Relaxed structures from a DFT study of H on N's site at the threading edge (a-type) dislocation in GaN (P63mc)

They can include metastable forms and reference structures, such as a clean host or a free molecule. Learned potentials proposed many of the starting structures, and made any amorphous part.

The defect in the perfect supercell (Ga336HN335, charge +1, net moment 1 μB), relaxed in r2SCAN:
672
Lattice="17.5099 -19.2996 0 20.6935 19.2996 0 0 0 10.3674" pbc="T T T"
Ga 22.325 -14.705 0.013
Ga 17.512 -11.953 -0.001
Ga 20.693 -11.965 0.007
Ga 23.884 -11.947 0.004
Ga 22.284 -9.198 -0.001
Ga 6.374 -3.682 -0.001
Ga 1.611 -0.951 0.012
Ga 4.792 -0.931 0.006
Ga 7.97 -0.923 0.001
Ga 36.626 -0.909 0.007
Ga 3.22 1.818 0.017
Ga 6.388 1.832 0.007
Ga 9.563 1.837 0
Ga 7.977 4.595 0.003
Ga 9.556 7.353 -0.001
Ga 17.515 15.63 -0.001
Ga 20.695 15.62 0.004
Ga 23.885 15.611 0.002
Ga 17.604 -17.521 0.087
Ga 19.201 -14.755 0.087
N 15.936 -14.715 1.898
N 11.138 -11.946 1.94
N 14.322 -11.947 1.935
N 17.516 -11.95 1.947
N 9.548 -9.19 1.944
N 12.732 -9.19 1.942
N 15.919 -9.193 1.944
N 7.959 -6.434 1.948
N 11.143 -6.433 1.946
N 14.328 -6.435 1.945
N 17.512 -6.436 1.947
N 20.694 -6.437 1.949
N 23.877 -6.437 1.949
N 27.061 -6.435 1.949
N 30.246 -6.432 1.949
N 9.553 -3.677 1.949
N 12.737 -3.677 1.947
N 15.921 -3.678 1.947
N 19.104 -3.679 1.947
N 22.286 -3.679 1.948
N 25.469 -3.679 1.948
N 28.654 -3.677 1.948
N 31.838 -3.674 1.95
N 14.33 -0.92 1.948
N 17.513 -0.92 1.947
N 20.695 -0.921 1.947
N 23.878 -0.921 1.946
N 27.061 -0.921 1.946
N 30.246 -0.919 1.947
N 12.739 1.838 1.95
N 15.921 1.838 1.948
N 19.104 1.838 1.947
N 22.286 1.837 1.946
N 25.469 1.837 1.945
N 28.652 1.837 1.944
N 31.837 1.839 1.944
N 35.024 1.834 1.946
N 14.33 4.596 1.949
N 17.512 4.596 1.948
N 20.694 4.595 1.947
N 23.876 4.595 1.946
N 27.058 4.595 1.944
N 30.241 4.596 1.942
N 33.425 4.597 1.934
N 15.92 7.354 1.949
N 19.102 7.354 1.948
N 22.284 7.353 1.947
N 25.467 7.353 1.946
N 28.649 7.353 1.943
N 14.328 10.112 1.949
N 17.511 10.112 1.949
N 20.693 10.111 1.949
N 23.876 10.11 1.948
N 27.059 10.109 1.946
N 15.92 12.87 1.95
N 25.469 12.865 1.95
N 17.521 -17.48 2.009
N 19.124 -14.704 2.01
N 22.294 -14.709 1.964
N 20.694 -11.954 1.957
N 23.878 -11.951 1.957
N 19.103 -9.195 1.951
N 22.285 -9.196 1.952
N 25.469 -9.193 1.952
N 6.37 -3.679 1.952
N 1.6 -0.923 1.964
N 4.782 -0.924 1.959
N 7.964 -0.921 1.954
N 11.147 -0.92 1.95
N 33.431 -0.917 1.951
N 36.616 -0.915 1.957
N 3.195 1.832 1.969
N 6.376 1.836 1.96
N 9.557 1.838 1.953
N 7.966 4.594 1.956
N 11.148 4.596 1.952
N 9.553 7.352 1.953
N 12.737 7.354 1.95
N 11.144 10.11 1.95
N 19.103 12.87 1.951
N 22.285 12.868 1.951
N 17.513 15.628 1.952
N 20.696 15.627 1.956
N 23.88 15.62 1.955
Ga 14.312 -15.632 2.566
Ga 17.52 -15.629 2.591
Ga 20.727 -15.639 2.626
Ga 12.725 -12.862 2.577
Ga 15.918 -12.851 2.566
Ga 22.293 -12.867 2.601
Ga 19.107 -12.849 2.609
Ga 11.138 -10.106 2.581
Ga 14.322 -10.101 2.581
Ga 17.509 -10.102 2.587
Ga 20.696 -10.108 2.593
Ga 23.881 -10.109 2.593
Ga 27.064 -10.109 2.59
Ga 9.55 -7.351 2.585
Ga 19.103 -7.351 2.588
Ga 22.287 -7.353 2.589
Ga 25.47 -7.353 2.589
Ga 28.654 -7.352 2.588
Ga 12.734 -7.348 2.583
Ga 15.919 -7.349 2.584
Ga 4.78 -4.6 2.592
Ga 7.963 -4.597 2.589
Ga 11.146 -4.595 2.586
Ga 14.329 -4.594 2.585
Ga 17.512 -4.595 2.586
Ga 20.695 -4.596 2.587
Ga 23.878 -4.597 2.587
Ga 27.061 -4.596 2.587
Ga 30.244 -4.596 2.587
Ga 3.195 -1.849 2.6
Ga 6.378 -1.844 2.594
Ga 9.559 -1.84 2.59
Ga 12.74 -1.838 2.587
Ga 15.922 -1.838 2.586
Ga 19.104 -1.839 2.586
Ga 22.286 -1.84 2.586
Ga 25.468 -1.84 2.585
Ga 28.651 -1.84 2.586
Ga 31.834 -1.839 2.588
Ga 35.019 -1.84 2.593
Ga 1.622 0.9 2.625
Ga 4.796 0.909 2.602
Ga 7.972 0.915 2.595
Ga 11.151 0.918 2.59
Ga 14.332 0.919 2.587
Ga 17.513 0.919 2.586
Ga 20.694 0.918 2.585
Ga 23.876 0.917 2.584
Ga 27.058 0.917 2.584
Ga 30.24 0.917 2.584
Ga 33.42 0.916 2.587
Ga 36.599 0.907 2.609
Ga 6.385 3.672 2.6
Ga 9.561 3.675 2.593
Ga 12.741 3.676 2.589
Ga 15.922 3.676 2.587
Ga 19.103 3.676 2.586
Ga 22.284 3.675 2.585
Ga 25.465 3.675 2.584
Ga 28.645 3.675 2.582
Ga 31.825 3.675 2.58
Ga 7.966 6.433 2.594
Ga 11.148 6.434 2.59
Ga 14.329 6.434 2.588
Ga 17.511 6.433 2.587
Ga 20.693 6.433 2.586
Ga 23.874 6.432 2.585
Ga 27.056 6.433 2.583
Ga 30.237 6.434 2.581
Ga 12.737 9.191 2.588
Ga 15.919 9.191 2.588
Ga 19.102 9.19 2.587
Ga 22.284 9.19 2.587
Ga 25.466 9.19 2.585
Ga 28.649 9.191 2.583
Ga 14.328 11.948 2.588
Ga 17.51 11.948 2.589
Ga 20.693 11.946 2.589
Ga 23.877 11.945 2.589
Ga 27.061 11.946 2.587
Ga 15.919 14.705 2.589
Ga 19.102 14.703 2.592
Ga 22.288 14.701 2.593
Ga 20.697 17.457 2.6
N 14.311 -15.625 4.512
N 17.499 -15.617 4.548
N 12.728 -12.863 4.528
N 15.912 -12.853 4.512
N 11.14 -10.107 4.534
N 14.323 -10.104 4.532
N 17.509 -10.111 4.54
N 20.693 -10.116 4.547
N 23.877 -10.112 4.546
N 27.062 -10.11 4.543
N 9.551 -7.351 4.537
N 15.919 -7.353 4.537
N 19.102 -7.356 4.541
N 22.285 -7.357 4.542
N 25.469 -7.354 4.542
N 28.654 -7.352 4.542
N 12.734 -7.35 4.536
N 4.778 -4.595 4.545
N 7.962 -4.595 4.542
N 11.145 -4.594 4.539
N 14.329 -4.596 4.538
N 17.512 -4.597 4.539
N 20.695 -4.599 4.54
N 23.878 -4.599 4.54
N 27.062 -4.596 4.54
N 30.246 -4.594 4.541
N 6.372 -1.839 4.547
N 9.555 -1.838 4.543
N 12.738 -1.839 4.54
N 15.921 -1.839 4.539
N 19.104 -1.84 4.539
N 22.286 -1.841 4.539
N 25.469 -1.84 4.539
N 28.653 -1.839 4.539
N 31.838 -1.836 4.541
N 35.024 -1.833 4.547
N 7.965 0.918 4.547
N 11.147 0.918 4.543
N 14.33 0.918 4.54
N 17.512 0.918 4.539
N 20.694 0.917 4.538
N 23.877 0.917 4.538
N 27.06 0.917 4.537
N 30.243 0.919 4.537
N 33.428 0.921 4.54
N 9.555 3.675 4.546
N 12.738 3.676 4.542
N 15.92 3.676 4.54
N 19.102 3.675 4.539
N 22.284 3.675 4.538
N 25.466 3.675 4.537
N 28.648 3.675 4.535
N 31.828 3.676 4.532
N 7.96 6.432 4.547
N 11.145 6.433 4.543
N 14.328 6.434 4.541
N 17.511 6.434 4.54
N 20.693 6.433 4.539
N 23.875 6.433 4.538
N 27.057 6.433 4.536
N 30.24 6.434 4.533
N 12.736 9.191 4.542
N 15.919 9.192 4.541
N 19.102 9.192 4.54
N 22.284 9.191 4.54
N 25.467 9.191 4.538
N 28.65 9.191 4.536
N 14.328 11.95 4.542
N 20.694 11.95 4.543
N 23.877 11.948 4.542
N 27.061 11.948 4.54
N 17.511 11.95 4.542
N 15.921 14.708 4.543
N 19.103 14.708 4.546
N 22.286 14.707 4.546
N 20.698 -15.628 4.571
N 19.1 -12.866 4.559
N 22.284 -12.869 4.554
N 3.187 -1.838 4.552
N 1.598 0.919 4.571
N 4.782 0.917 4.554
N 36.61 0.921 4.558
N 6.371 3.674 4.553
N 20.695 17.466 4.553
Ga 15.884 -14.685 5.123
Ga 17.509 -17.466 5.173
Ga 19.106 -14.702 5.174
Ga 22.299 -14.703 5.196
Ga 11.131 -11.942 5.17
Ga 14.313 -11.936 5.162
Ga 17.506 -11.941 5.178
Ga 20.698 -11.946 5.195
Ga 23.883 -11.947 5.187
Ga 9.546 -9.188 5.175
Ga 12.728 -9.184 5.172
Ga 15.916 -9.185 5.175
Ga 19.103 -9.189 5.181
Ga 22.288 -9.191 5.184
Ga 25.472 -9.19 5.182
Ga 7.959 -6.434 5.178
Ga 11.141 -6.431 5.176
Ga 14.326 -6.431 5.176
Ga 17.511 -6.432 5.178
Ga 20.695 -6.434 5.18
Ga 23.878 -6.435 5.18
Ga 27.062 -6.434 5.18
Ga 30.245 -6.433 5.18
Ga 6.371 -3.68 5.183
Ga 9.554 -3.676 5.18
Ga 12.737 -3.675 5.178
Ga 15.921 -3.675 5.177
Ga 19.104 -3.676 5.178
Ga 22.287 -3.677 5.178
Ga 25.469 -3.678 5.178
Ga 28.652 -3.677 5.178
Ga 31.836 -3.677 5.18
Ga 1.597 -0.93 5.196
Ga 4.784 -0.925 5.19
Ga 7.967 -0.921 5.185
Ga 11.149 -0.919 5.181
Ga 14.331 -0.919 5.179
Ga 17.513 -0.919 5.178
Ga 20.695 -0.92 5.177
Ga 23.877 -0.921 5.177
Ga 27.059 -0.921 5.177
Ga 30.242 -0.921 5.178
Ga 33.426 -0.92 5.181
Ga 36.611 -0.923 5.194
Ga 3.199 1.83 5.202
Ga 6.379 1.835 5.19
Ga 9.56 1.837 5.184
Ga 12.741 1.838 5.181
Ga 15.922 1.838 5.178
Ga 19.103 1.838 5.177
Ga 22.285 1.837 5.177
Ga 25.466 1.837 5.176
Ga 28.648 1.837 5.175
Ga 31.829 1.837 5.175
Ga 35.012 1.839 5.178
Ga 7.969 4.595 5.187
Ga 11.149 4.596 5.182
Ga 14.33 4.596 5.18
Ga 17.512 4.595 5.178
Ga 20.693 4.595 5.177
Ga 23.874 4.594 5.176
Ga 27.054 4.595 5.175
Ga 30.233 4.597 5.172
Ga 33.41 4.6 5.162
Ga 9.556 7.353 5.183
Ga 12.738 7.353 5.181
Ga 15.92 7.353 5.179
Ga 19.102 7.352 5.178
Ga 22.283 7.352 5.178
Ga 25.465 7.352 5.176
Ga 28.645 7.354 5.174
Ga 11.145 10.11 5.181
Ga 14.328 10.11 5.18
Ga 17.511 10.11 5.18
Ga 20.693 10.109 5.179
Ga 23.875 10.108 5.179
Ga 27.058 10.109 5.177
Ga 15.919 12.867 5.181
Ga 19.102 12.866 5.182
Ga 22.285 12.864 5.182
Ga 25.469 12.864 5.181
Ga 17.51 15.623 5.184
Ga 20.695 15.62 5.186
Ga 23.881 15.618 5.186
N 15.852 -14.667 7.063
N 22.282 -14.708 7.148
N 17.507 -11.953 7.134
N 23.875 -11.952 7.141
N 11.132 -11.943 7.123
N 14.31 -11.934 7.117
N 9.546 -9.188 7.127
N 12.728 -9.184 7.125
N 15.918 -9.192 7.129
N 19.101 -9.196 7.135
N 22.282 -9.199 7.138
N 25.468 -9.193 7.136
N 7.958 -6.433 7.131
N 11.141 -6.431 7.129
N 14.327 -6.434 7.129
N 17.512 -6.436 7.131
N 20.694 -6.438 7.133
N 23.876 -6.438 7.134
N 27.061 -6.435 7.133
N 30.246 -6.432 7.133
N 6.369 -3.677 7.136
N 9.552 -3.676 7.133
N 12.737 -3.677 7.131
N 15.921 -3.678 7.131
N 19.104 -3.679 7.131
N 22.286 -3.679 7.131
N 25.469 -3.679 7.132
N 28.653 -3.677 7.132
N 31.838 -3.674 7.133
N 1.593 -0.913 7.147
N 4.78 -0.921 7.142
N 7.963 -0.92 7.137
N 11.146 -0.919 7.134
N 14.33 -0.92 7.132
N 17.513 -0.92 7.131
N 20.695 -0.921 7.13
N 23.878 -0.921 7.13
N 27.061 -0.921 7.13
N 30.245 -0.919 7.131
N 33.431 -0.915 7.134
N 6.372 1.837 7.143
N 9.556 1.838 7.137
N 12.738 1.838 7.133
N 15.921 1.838 7.132
N 19.103 1.837 7.131
N 22.286 1.837 7.13
N 25.468 1.837 7.129
N 28.651 1.837 7.128
N 31.835 1.839 7.129
N 35.022 1.844 7.134
N 7.961 4.594 7.14
N 11.146 4.596 7.135
N 14.329 4.596 7.133
N 17.511 4.596 7.131
N 20.693 4.595 7.13
N 23.875 4.595 7.129
N 27.056 4.595 7.128
N 30.234 4.597 7.124
N 33.407 4.602 7.116
N 9.552 7.351 7.136
N 12.736 7.354 7.134
N 15.919 7.354 7.133
N 19.102 7.354 7.132
N 22.284 7.353 7.131
N 25.465 7.353 7.129
N 28.646 7.354 7.127
N 11.143 10.109 7.134
N 14.328 10.112 7.133
N 17.511 10.113 7.133
N 20.693 10.112 7.133
N 23.875 10.111 7.132
N 27.058 10.11 7.13
N 15.92 12.871 7.134
N 19.103 12.871 7.135
N 22.285 12.869 7.135
N 25.468 12.867 7.133
N 17.514 15.632 7.138
N 20.695 15.629 7.14
N 23.878 15.625 7.139
N 17.511 -17.441 7.154
N 19.084 -14.716 7.155
N 20.685 -11.961 7.151
N 36.618 -0.904 7.15
N 3.191 1.835 7.152
Ga 17.436 -15.581 7.607
Ga 14.291 -15.618 7.743
Ga 15.896 -12.84 7.744
Ga 20.7 -15.633 7.78
Ga 12.718 -12.858 7.755
Ga 19.094 -12.873 7.785
Ga 22.29 -12.868 7.783
Ga 11.135 -10.103 7.764
Ga 14.317 -10.094 7.76
Ga 17.508 -10.105 7.769
Ga 20.692 -10.113 7.776
Ga 23.879 -10.11 7.776
Ga 27.063 -10.109 7.774
Ga 19.103 -7.352 7.771
Ga 22.285 -7.355 7.773
Ga 25.47 -7.353 7.772
Ga 28.654 -7.352 7.772
Ga 9.549 -7.35 7.768
Ga 12.732 -7.345 7.766
Ga 15.919 -7.348 7.768
Ga 4.779 -4.598 7.774
Ga 7.963 -4.596 7.772
Ga 11.145 -4.593 7.77
Ga 14.329 -4.593 7.769
Ga 17.512 -4.595 7.769
Ga 20.695 -4.596 7.77
Ga 23.877 -4.598 7.771
Ga 27.061 -4.597 7.771
Ga 30.245 -4.595 7.771
Ga 3.191 -1.842 7.779
Ga 6.376 -1.843 7.777
Ga 9.558 -1.839 7.773
Ga 12.74 -1.838 7.771
Ga 15.922 -1.838 7.77
Ga 19.104 -1.839 7.769
Ga 22.286 -1.84 7.769
Ga 25.468 -1.84 7.769
Ga 28.651 -1.84 7.769
Ga 31.835 -1.838 7.771
Ga 35.021 -1.834 7.776
Ga 1.604 0.919 7.78
Ga 4.791 0.911 7.785
Ga 7.97 0.916 7.777
Ga 11.15 0.918 7.773
Ga 14.331 0.919 7.771
Ga 17.513 0.919 7.77
Ga 20.694 0.918 7.769
Ga 23.876 0.917 7.768
Ga 27.057 0.917 7.768
Ga 30.239 0.917 7.767
Ga 33.422 0.919 7.769
Ga 36.613 0.93 7.785
Ga 6.377 3.673 7.78
Ga 9.559 3.675 7.776
Ga 12.74 3.676 7.772
Ga 15.921 3.676 7.771
Ga 19.102 3.676 7.769
Ga 22.283 3.675 7.768
Ga 25.464 3.675 7.767
Ga 28.642 3.675 7.765
Ga 31.817 3.676 7.76
Ga 7.964 6.433 7.777
Ga 11.147 6.434 7.774
Ga 14.329 6.434 7.772
Ga 17.511 6.433 7.77
Ga 20.692 6.433 7.769
Ga 23.874 6.433 7.768
Ga 27.054 6.433 7.766
Ga 30.233 6.435 7.763
Ga 12.737 9.191 7.772
Ga 15.919 9.191 7.771
Ga 19.101 9.191 7.771
Ga 22.284 9.19 7.77
Ga 25.466 9.19 7.769
Ga 28.648 9.192 7.767
Ga 14.328 11.949 7.772
Ga 17.51 11.948 7.772
Ga 20.693 11.947 7.773
Ga 23.877 11.946 7.772
Ga 27.06 11.947 7.77
Ga 15.919 14.707 7.773
Ga 19.102 14.705 7.776
Ga 22.287 14.703 7.777
Ga 20.697 17.461 7.782
H 17.043 -15.355 9.302
N 14.291 -15.623 9.703
N 20.735 -15.647 9.733
N 12.725 -12.862 9.711
N 19.079 -12.942 9.745
N 22.285 -12.874 9.737
N 15.9 -12.837 9.703
N 11.14 -10.106 9.717
N 14.321 -10.097 9.714
N 17.512 -10.124 9.724
N 20.684 -10.133 9.731
N 23.876 -10.114 9.729
N 27.061 -10.11 9.727
N 9.552 -7.351 9.721
N 15.921 -7.356 9.721
N 19.102 -7.361 9.725
N 22.282 -7.363 9.726
N 25.469 -7.355 9.726
N 28.654 -7.352 9.725
N 12.734 -7.348 9.72
N 4.78 -4.599 9.727
N 7.963 -4.597 9.725
N 11.146 -4.594 9.723
N 14.33 -4.597 9.722
N 17.512 -4.599 9.723
N 20.695 -4.601 9.723
N 23.877 -4.601 9.724
N 27.062 -4.597 9.724
N 30.247 -4.593 9.725
N 3.198 -1.847 9.733
N 6.377 -1.843 9.73
N 9.557 -1.84 9.726
N 12.739 -1.839 9.724
N 15.922 -1.84 9.723
N 19.104 -1.841 9.723
N 22.286 -1.842 9.722
N 25.469 -1.841 9.722
N 28.654 -1.839 9.723
N 31.842 -1.834 9.725
N 35.034 -1.817 9.73
N 1.634 0.896 9.732
N 4.797 0.908 9.737
N 7.971 0.915 9.73
N 11.15 0.918 9.726
N 14.331 0.918 9.724
N 17.512 0.918 9.723
N 20.695 0.917 9.722
N 23.877 0.916 9.722
N 27.061 0.917 9.721
N 30.247 0.919 9.721
N 33.441 0.925 9.723
N 36.666 0.977 9.745
N 6.384 3.67 9.733
N 9.559 3.675 9.729
N 12.739 3.676 9.726
N 15.921 3.676 9.724
N 19.102 3.675 9.723
N 22.284 3.675 9.722
N 25.466 3.674 9.72
N 28.646 3.674 9.719
N 31.821 3.674 9.714
N 7.96 6.432 9.731
N 11.145 6.434 9.727
N 14.328 6.434 9.725
N 17.511 6.434 9.724
N 20.693 6.433 9.723
N 23.875 6.433 9.722
N 27.057 6.433 9.72
N 30.238 6.433 9.717
N 12.736 9.192 9.726
N 15.919 9.193 9.725
N 19.101 9.192 9.724
N 22.284 9.191 9.723
N 25.467 9.191 9.722
N 28.65 9.191 9.72
N 23.877 11.948 9.725
N 27.062 11.946 9.723
N 14.329 11.952 9.725
N 17.511 11.951 9.726
N 20.693 11.95 9.726
N 15.925 14.714 9.727
N 19.104 14.71 9.729
N 22.287 14.707 9.73
N 20.7 17.468 9.736
Ga 15.781 -14.626 10.34
Ga 11.127 -11.94 10.354
Ga 14.295 -11.917 10.353
Ga 9.545 -9.187 10.358
Ga 12.725 -9.179 10.357
Ga 15.919 -9.189 10.359
Ga 19.102 -9.193 10.366
Ga 25.471 -9.191 10.366
Ga 7.959 -6.434 10.362
Ga 11.141 -6.43 10.36
Ga 14.328 -6.432 10.36
Ga 17.512 -6.433 10.362
Ga 20.695 -6.436 10.363
Ga 23.877 -6.437 10.363
Ga 27.062 -6.434 10.363
Ga 30.246 -6.432 10.363
Ga 9.555 -3.677 10.364
Ga 12.738 -3.676 10.362
Ga 15.922 -3.676 10.361
Ga 19.104 -3.677 10.362
Ga 22.286 -3.678 10.362
Ga 25.469 -3.679 10.362
Ga 28.653 -3.677 10.362
Ga 31.837 -3.675 10.364
Ga 11.15 -0.92 10.364
Ga 14.331 -0.919 10.362
Ga 17.513 -0.919 10.361
Ga 20.695 -0.92 10.361
Ga 23.877 -0.921 10.361
Ga 27.059 -0.921 10.36
Ga 30.243 -0.921 10.361
Ga 33.429 -0.917 10.366
Ga 12.742 1.838 10.364
Ga 15.922 1.838 10.362
Ga 19.104 1.838 10.361
Ga 22.285 1.837 10.36
Ga 25.467 1.836 10.359
Ga 28.649 1.836 10.359
Ga 31.834 1.836 10.358
Ga 35.026 1.839 10.366
Ga 11.152 4.596 10.366
Ga 14.332 4.596 10.363
Ga 17.512 4.595 10.362
Ga 20.693 4.595 10.361
Ga 23.874 4.594 10.36
Ga 27.053 4.595 10.359
Ga 30.228 4.596 10.357
Ga 33.385 4.606 10.353
Ga 12.739 7.354 10.364
Ga 15.92 7.354 10.363
Ga 19.102 7.353 10.362
Ga 22.283 7.352 10.361
Ga 25.464 7.352 10.36
Ga 28.644 7.354 10.358
Ga 11.145 10.11 10.364
Ga 14.329 10.112 10.364
Ga 17.511 10.111 10.363
Ga 20.693 10.109 10.363
Ga 23.875 10.108 10.362
Ga 27.058 10.109 10.361
Ga 15.92 12.87 10.364
Ga 19.102 12.867 10.366
Ga 22.285 12.864 10.366
Ga 25.47 12.862 10.364
